Relaxed crystal structures

CsMgTaO4 (Pna21), relaxed in r2SCAN:
{"group": "Pna2_1", "cell": {"a": 9.312, "b": 10.217, "c": 5.977}, "sites": [["Cs", "4a", 0.5043, 0.7175, 0.25], ["Mg", "4a", 0.299, 0.0826, 0.2703], ["Ta", "4a", 0.2021, 0.4222, 0.2707], ["O", "4a", 0.2547, 0.2577, 0.3712], ["O", "4a", 0.0058, 0.4309, 0.2615], ["O", "4a", 0.2752, 0.4569, 0.9879], ["O", "4a", 0.2718, 0.5458, 0.4707]]}

Cs2MgSiO4 (I-4), relaxed in r2SCAN:
{"group": "I-4", "cell": {"a": 5.812, "c": 8.211}, "sites": [["Mg", "2a", 0, 0, 0], ["Si", "2c", 0, 0.5, 0.25], ["Cs", "2b", 0, 0, 0.5], ["Cs", "2d", 0, 0.5, 0.75], ["O", "8g", 0.0179, 0.2709, 0.1351]]}

Mg2WRe2O12 (Pbcn), relaxed in r2SCAN:
{"group": "Pbcn", "cell": {"a": 13.001, "b": 9.387, "c": 9.52}, "sites": [["Mg", "8d", 0.1178, 0.2383, 0.0385], ["W", "4c", 0, 0.9766, 0.25], ["Re", "8d", 0.146, 0.4046, 0.3758], ["O", "8d", 0.0245, 0.3407, 0.4119], ["O", "8d", 0.0521, 0.1317, 0.8847], ["O", "8d", 0.099, 0.0883, 0.1834], ["O", "8d", 0.147, 0.4142, 0.9055], ["O", "8d", 0.1761, 0.3737, 0.2019], ["O", "8d", 0.2337, 0.3229, 0.4852]]}

Cs2Mg3W4O16 (I-42d), relaxed in r2SCAN:
{"group": "I-42d", "cell": {"a": 12.249, "c": 12.705}, "sites": [["Cs", "8d", 0.8704, 0.25, 0.125], ["Mg", "4a", 0, 0, 0], ["Mg", "8d", 0.3832, 0.25, 0.125], ["W", "16e", 0.3967, 0.6496, 0.2793], ["O", "16e", 0.3124, 0.567, 0.2034], ["O", "16e", 0.5273, 0.663, 0.2177], ["O", "16e", 0.3302, 0.779, 0.289], ["O", "16e", 0.4102, 0.5863, 0.4065]]}

Mg2WRe2O12 (P21/c), relaxed in r2SCAN:
{"group": "P2_1/n", "cell": {"a": 9.345, "b": 9.568, "c": 12.852, "beta": 91.23}, "sites": [["Mg", "4e", 0.2549, 0.0298, 0.1247], ["Mg", "4e", 0.7608, 0.0347, 0.3817], ["Re", "4e", 0.9753, 0.25, 0.0074], ["W", "4e", 0.4015, 0.3699, 0.1474], ["Re", "4e", 0.8892, 0.3848, 0.3568], ["O", "4e", 0.3477, 0.4145, 0.0185], ["O", "4e", 0.7851, 0.4269, 0.4617], ["O", "4e", 0.1128, 0.8807, 0.0605], ["O", "4e", 0.6471, 0.8618, 0.4387], ["O", "4e", 0.0808, 0.1775, 0.1054], ["O", "4e", 0.581, 0.1577, 0.4233], ["O", "4e", 0.4316, 0.8923, 0.1073], ["O", "4e", 0.9171, 0.917, 0.3297], ["O", "4e", 0.3844, 0.1861, 0.1619], ["O", "4e", 0.8465, 0.2183, 0.3154], ["O", "4e", 0.291, 0.4588, 0.2364], ["O", "4e", 0.855, 0.5009, 0.2571]]}

Mg2WRe2O12 (C2/c), relaxed in r2SCAN:
{"group": "C2/c", "cell": {"a": 16.254, "b": 9.358, "c": 9.686, "beta": 125.16}, "sites": [["Mg", "8f", 0.1123, 0.2396, 0.0739], ["W", "4e", 0, 0.0236, 0.25], ["Re", "8f", 0.3554, 0.0959, 0.2346], ["O", "8f", 0.1459, 0.4151, 0.2323], ["O", "8f", 0.4056, 0.4117, 0.0863], ["O", "8f", 0.263, 0.1804, 0.2401], ["O", "8f", 0.3365, 0.121, 0.0418], ["O", "8f", 0.4712, 0.1638, 0.393], ["O", "8f", 0.0551, 0.132, 0.174]]}
